Relaxed structures: P-1 Bi4O7(010) on P63mc CdSe(11-20)

1 cell of Bi4O7(010) on 1 of CdSe(11-20), with [100] along [0001]; the film is strained by +4.9% and −4.0% in the plane and +0.5% along its normal. The learned potential PET-MAD placed the film on the substrate, for up to three pairs of terminations. DFT then relaxed up to 6 Å on each side of the interface, with the rest of the substrate held and the rest of the film rigid, and the same atoms of each slab alone.

The interface (32 Bi, 22 Cd, 56 O and 22 Se atoms), relaxed in r2SCAN+rVV10:
132
Lattice="7.0487 0 0 0 7.4971 0 0 0 64" pbc="T T F"
Se 0.739 2.359 7.729
Se 4.264 5.131 7.729
Cd 3.142 2.926 8.425
Cd 6.669 4.565 8.424
Cd 7.027 1.241 9.97
Cd 3.5 6.252 9.97
Se 4.348 1.275 10.065
Se 0.823 6.218 10.063
Se 0.837 2.482 12.178
Cd 3.493 2.511 12.244
Se 4.361 5.013 12.179
Cd 7.017 4.984 12.245
Se 4.394 1.25 14.365
Cd 7.047 1.25 14.365
Se 0.87 6.248 14.365
Cd 3.523 6.248 14.365
Se 0.87 2.499 16.529
Cd 3.523 2.499 16.529
Se 4.394 4.998 16.529
Cd 7.047 4.998 16.529
Se 4.394 1.25 18.693
Cd 7.047 1.25 18.693
Se 0.87 6.248 18.693
Cd 3.523 6.248 18.693
Se 0.87 2.499 20.858
Cd 3.523 2.499 20.858
Se 4.394 4.998 20.858
Cd 7.047 4.998 20.858
Se 4.394 1.25 23.022
Cd 7.047 1.25 23.022
Se 0.87 6.248 23.022
Cd 3.523 6.248 23.022
Se 0.93 2.515 25.126
Se 4.431 4.971 25.136
Cd 3.593 2.451 25.247
Cd 0.036 5.012 25.225
Cd 6.94 1.096 27.043
Cd 3.534 6.333 27.182
Se 4.362 1.321 27.474
Se 0.86 6.163 27.492
Se 0.992 2.278 29.291
Se 4.331 5.154 29.427
Cd 6.845 4.592 29.496
Bi 5.724 0.902 30.536
Cd 2.893 3.361 30.768
Bi 2.257 6.819 30.989
O 1.234 4.969 31.215
O 4.831 2.553 31.637
O 0.239 0.115 31.723
O 4.412 7.342 31.902
O 2.52 3.363 33.127
O 2.4 6.421 33.219
O 5.215 4.883 33.277
Bi 0.882 4.819 33.528
Bi 0.968 1.023 33.723
Bi 4.518 2.978 33.7
Bi 4.543 6.732 33.852
O 6.563 2.616 34.027
O 3.818 1.126 34.411
O 6.548 7.062 34.429
O 4.232 3.365 35.748
O 1.291 0.867 35.926
O 4.099 6.42 35.854
O 1.368 5.02 35.997
Bi 3.238 1.047 36.807
Bi 0.023 2.997 36.821
Bi 3.331 4.799 37.062
Bi 0.113 6.75 37.074
O 2.018 2.764 37.748
O 2.07 6.956 37.997
O 6.279 1.45 38.121
O 6.202 4.53 38.106
O 6.669 6.759 39.59
O 3.92 0.834 39.699
O 3.941 5.25 39.882
Bi 2.529 2.944 40.143
Bi 5.992 1.133 40.186
Bi 5.991 4.882 40.186
Bi 2.406 6.824 40.229
O 0.991 4.509 40.498
O 1.017 1.431 40.67
O 5.314 3.006 40.78
O 5.708 0.816 42.251
O 5.779 5.237 42.264
O 2.859 2.815 42.373
O 2.918 7.002 42.618
Bi 4.818 3.015 43.296
Bi 1.603 4.965 43.309
Bi 1.693 1.222 43.563
Bi 4.911 6.767 43.551
O 3.598 4.732 44.237
O 3.65 1.428 44.485
O 0.81 3.418 44.61
O 0.734 6.499 44.594
O 1.201 1.23 46.078
O 5.499 2.802 46.187
O 5.52 7.219 46.37
Bi 4.108 4.912 46.631
Bi 3.986 1.296 46.718
Bi 0.523 3.102 46.675
Bi 0.523 6.851 46.674
O 2.571 6.478 46.986
O 2.597 3.4 47.158
O 6.894 4.975 47.269
O 0.239 2.785 48.74
O 0.31 7.205 48.752
O 4.439 4.783 48.861
O 4.498 1.474 49.106
Bi 6.398 4.984 49.784
Bi 3.183 6.934 49.797
Bi 6.491 1.239 50.039
Bi 3.272 3.19 50.051
O 5.178 6.701 50.725
O 2.238 0.973 51.047
O 5.218 3.374 50.99
O 2.448 5.348 51.096
O 2.764 3.159 52.56
O 0.023 4.617 52.684
O 7.014 1.575 52.844
Bi 2.099 1.258 53.135
Bi 2.014 5.011 53.121
Bi 5.476 3.105 53.181
O 4.162 0.964 53.317
Bi 5.821 6.978 53.26
O 1.344 6.89 53.568
O 4.089 5.35 53.776
O 1.732 1.737 55.14
O 1.969 4.662 55.233
O 5.745 6.835 55.435
O 6.005 3.723 55.544
Bi 4.521 5.295 55.88
Bi 0.889 3.235 56.248

The strained slab of P-1 Bi4O7(010) alone (32 Bi and 56 O atoms), relaxed in r2SCAN+rVV10:
88
Lattice="7.0487 0 0 0 7.4971 0 0 0 40.32" pbc="T T F"
Bi 5.593 0.975 7.337
Bi 1.956 6.416 7.726
O 0.471 0.479 8.041
O 0.729 4.873 8.168
O 4.533 7.044 8.362
O 4.758 2.461 8.459
O 2.397 6.359 9.817
O 5.146 4.818 10.032
O 2.326 3.27 10.28
Bi 0.648 4.721 10.329
Bi 1.009 1.106 10.426
Bi 4.387 2.957 10.454
Bi 4.474 6.698 10.463
O 6.529 2.643 10.727
O 6.472 7.092 10.89
O 3.741 1.056 11.036
O 4.263 3.254 12.538
O 4.032 6.347 12.477
O 1.288 0.836 12.601
O 1.309 5.008 12.898
Bi 3.229 1.02 13.539
Bi 0.014 2.97 13.552
Bi 3.322 4.772 13.794
Bi 0.104 6.723 13.806
O 2.01 2.737 14.48
O 2.062 6.929 14.729
O 6.194 4.503 14.837
O 6.27 1.423 14.853
O 6.661 6.732 16.321
O 3.911 0.807 16.431
O 3.932 5.223 16.614
Bi 5.983 1.106 16.918
Bi 2.52 2.917 16.875
Bi 5.983 4.855 16.918
Bi 2.397 6.797 16.961
O 0.983 4.482 17.229
O 1.009 1.404 17.401
O 5.306 2.98 17.512
O 5.699 0.789 18.983
O 5.77 5.21 18.996
O 2.851 2.788 19.105
O 2.909 6.975 19.35
Bi 4.809 2.989 20.028
Bi 1.594 4.939 20.041
Bi 1.684 1.195 20.295
Bi 4.902 6.74 20.282
O 3.59 4.705 20.969
O 3.642 1.401 21.217
O 0.801 3.392 21.342
O 0.725 6.472 21.326
O 1.192 1.203 22.81
O 5.491 2.776 22.919
O 5.512 7.192 23.102
Bi 3.977 1.269 23.449
Bi 0.514 3.075 23.406
Bi 4.1 4.886 23.363
Bi 0.514 6.824 23.406
O 2.562 6.451 23.718
O 2.589 3.373 23.89
O 6.885 4.948 24.001
O 0.231 2.758 25.472
O 0.301 7.178 25.484
O 4.43 4.756 25.593
O 4.489 1.447 25.838
Bi 6.389 4.957 26.516
Bi 3.174 6.907 26.529
Bi 6.482 1.212 26.771
Bi 3.264 3.163 26.783
O 5.17 6.674 27.457
O 5.209 3.348 27.722
O 2.229 0.946 27.779
O 2.439 5.321 27.827
O 2.755 3.132 29.292
O 0.014 4.59 29.416
O 7.006 1.548 29.576
Bi 2.09 1.231 29.867
Bi 5.468 3.078 29.913
Bi 2.005 4.984 29.853
O 4.153 0.937 30.049
Bi 5.812 6.951 29.992
O 1.336 6.863 30.3
O 4.08 5.324 30.507
O 1.723 1.71 31.872
O 1.96 4.635 31.965
O 5.737 6.808 32.167
O 5.996 3.696 32.275
Bi 4.512 5.268 32.611
Bi 0.88 3.208 32.98

The interface (32 Bi, 22 Cd, 56 O and 22 Se atoms), relaxed in r2SCAN+rVV10:
132
Lattice="7.0487 0 0 0 7.4971 0 0 0 64" pbc="T T F"
Se 0.739 2.359 7.251
Se 4.264 5.131 7.251
Cd 3.142 2.926 7.947
Cd 6.669 4.565 7.946
Cd 7.027 1.241 9.492
Cd 3.5 6.252 9.492
Se 4.348 1.275 9.587
Se 0.823 6.218 9.586
Se 0.837 2.482 11.7
Se 4.361 5.013 11.701
Cd 3.493 2.511 11.767
Cd 7.017 4.984 11.767
Se 4.394 1.25 13.887
Cd 7.047 1.25 13.887
Se 0.87 6.248 13.887
Cd 3.523 6.248 13.887
Se 0.87 2.499 16.051
Cd 3.523 2.499 16.051
Se 4.394 4.998 16.051
Cd 7.047 4.998 16.051
Se 4.394 1.25 18.216
Cd 7.047 1.25 18.216
Se 0.87 6.248 18.216
Cd 3.523 6.248 18.216
Se 0.87 2.499 20.38
Cd 3.523 2.499 20.38
Se 4.394 4.998 20.38
Cd 7.047 4.998 20.38
Se 4.394 1.25 22.544
Cd 7.047 1.25 22.544
Se 0.87 6.248 22.544
Cd 3.523 6.248 22.544
Cd 3.5 2.591 24.599
Se 0.858 2.582 24.659
Se 4.385 5.073 24.75
Cd 0.015 5.124 24.815
Cd 0.1 1.124 26.71
Se 4.458 1.294 26.722
Cd 3.29 6.428 26.749
Se 0.722 6.143 27.119
Cd 3.26 2.954 28.243
Se 0.78 2.473 28.918
Se 3.873 5.295 29.15
Bi 1.493 0.086 30.714
Cd 5.373 5.604 31.18
Bi 1.727 3.834 31.297
O 6.719 7.287 31.652
O 6.782 4.053 31.881
O 2.197 1.692 31.986
O 2.413 6.151 32.12
O 4.782 5.38 33.484
O 2.092 3.835 33.576
O 4.74 2.323 33.674
Bi 6.252 0.066 33.956
Bi 6.25 3.864 34.03
Bi 2.761 1.933 34.103
Bi 2.712 5.756 34.129
O 0.76 1.518 34.485
O 0.653 6.006 34.59
O 3.504 0.089 34.67
O 2.999 2.327 36.148
O 3.065 5.397 36.138
O 5.892 7.4 36.242
O 5.832 4.096 36.496
Bi 3.951 0.093 37.174
Bi 0.117 2.043 37.187
Bi 3.859 3.845 37.429
Bi 0.028 5.797 37.441
O 5.171 1.81 38.115
O 5.119 6.003 38.364
O 0.91 0.496 38.488
O 0.987 3.577 38.472
O 0.52 5.805 39.956
O 3.27 7.378 40.065
O 3.249 4.297 40.248
Bi 4.661 1.99 40.509
Bi 1.198 0.18 40.553
Bi 1.198 3.929 40.553
Bi 4.783 5.871 40.596
O 6.198 3.556 40.864
O 6.172 0.478 41.036
O 1.875 2.053 41.147
O 1.411 4.283 42.631
O 1.481 7.36 42.618
O 4.33 1.861 42.739
O 4.271 6.049 42.985
Bi 2.371 2.062 43.662
Bi 5.586 4.012 43.675
Bi 5.497 0.268 43.929
Bi 2.279 5.814 43.917
O 3.591 3.779 44.604
O 3.539 0.474 44.852
O 6.379 2.465 44.976
O 6.456 5.545 44.961
O 5.989 0.277 46.445
O 1.69 1.849 46.554
O 1.669 6.266 46.737
Bi 6.667 2.148 47.041
Bi 3.081 3.959 46.998
Bi 6.667 5.898 47.041
Bi 3.203 0.342 47.084
O 4.618 5.524 47.353
O 4.592 2.446 47.525
O 0.295 4.022 47.635
O 6.95 1.832 49.106
O 6.879 6.252 49.119
O 2.75 3.83 49.228
O 2.691 0.52 49.473
Bi 0.791 4.031 50.151
Bi 4.006 5.981 50.164
Bi 0.699 0.286 50.406
Bi 3.917 2.237 50.418
O 2.011 5.747 51.092
O 1.985 2.432 51.345
O 4.892 4.406 51.389
O 4.929 7.465 51.453
O 4.42 2.215 52.959
O 0.144 3.776 53.086
O 0.124 0.715 53.181
Bi 5.172 4.066 53.423
Bi 5.157 0.372 53.477
Bi 1.704 2.248 53.725
Bi 1.688 5.935 53.705
O 3.154 0.035 53.903
O 3.181 4.396 53.956
O 5.712 5.959 54.16
O 5.557 3.781 55.598
O 5.539 0.602 55.653
O 1.043 5.923 55.838
O 1.127 2.231 55.877
Bi 6.138 5.931 56.272
Bi 6.393 2.21 56.731

The strained slab of P-1 Bi4O7(010) alone (32 Bi and 56 O atoms), relaxed in r2SCAN+rVV10:
88
Lattice="7.0487 0 0 0 7.4971 0 0 0 40.32" pbc="T T F"
Bi 1.486 0.122 7.226
Bi 1.724 3.901 7.707
O 6.766 0.11 8.106
O 6.822 3.912 8.133
O 2.321 1.716 8.322
O 2.294 6.058 8.384
O 2.139 3.868 9.818
O 4.671 5.41 9.995
O 4.704 2.304 10.052
Bi 6.178 0.082 10.243
Bi 6.156 3.887 10.266
Bi 2.706 1.956 10.477
Bi 2.691 5.763 10.535
O 0.689 1.604 10.766
O 0.671 6.053 10.883
O 3.44 0.115 10.994
O 2.924 2.381 12.49
O 2.974 5.421 12.559
O 5.878 7.398 12.611
O 5.827 4.082 12.84
Bi 3.946 0.096 13.536
Bi 0.112 2.046 13.55
Bi 3.853 3.848 13.791
Bi 0.023 5.8 13.803
O 5.165 1.813 14.478
O 5.114 6.005 14.726
O 0.982 3.58 14.835
O 0.905 0.499 14.85
O 0.515 5.808 16.319
O 3.264 7.38 16.428
O 3.243 4.3 16.611
Bi 1.192 0.183 16.915
Bi 4.656 1.993 16.872
Bi 1.193 3.932 16.915
Bi 4.778 5.874 16.958
O 6.193 3.559 17.227
O 6.167 0.481 17.399
O 1.87 2.056 17.509
O 1.405 4.286 18.993
O 1.476 7.363 18.981
O 4.325 1.864 19.102
O 4.266 6.051 19.347
Bi 2.366 2.065 20.025
Bi 5.581 4.015 20.038
Bi 5.491 0.271 20.292
Bi 2.273 5.817 20.28
O 3.586 3.782 20.966
O 3.534 0.477 21.215
O 6.374 2.468 21.339
O 6.45 5.548 21.323
O 5.983 0.28 22.807
O 1.685 1.852 22.916
O 1.664 6.269 23.099
Bi 3.198 0.345 23.447
Bi 6.661 2.151 23.404
Bi 3.076 3.962 23.36
Bi 6.661 5.9 23.404
O 4.613 5.527 23.715
O 4.587 2.449 23.887
O 0.29 4.025 23.998
O 6.945 1.834 25.469
O 6.874 6.255 25.482
O 2.745 3.833 25.59
O 2.686 0.523 25.836
Bi 0.786 4.034 26.514
Bi 4.001 5.983 26.527
Bi 0.694 0.288 26.768
Bi 3.911 2.24 26.78
O 2.006 5.75 27.455
O 1.979 2.435 27.708
O 4.887 4.409 27.752
O 4.924 7.468 27.816
O 4.414 2.218 29.321
O 0.139 3.779 29.449
O 0.118 0.718 29.544
Bi 5.152 0.374 29.84
Bi 5.167 4.069 29.785
Bi 1.699 2.251 30.088
Bi 1.683 5.938 30.067
O 3.149 0.038 30.265
O 3.175 4.399 30.319
O 5.706 5.962 30.523
O 5.534 0.605 32.015
O 5.552 3.784 31.96
O 1.122 2.234 32.239
O 1.038 5.926 32.201
Bi 6.132 5.934 32.635
Bi 6.388 2.213 33.093
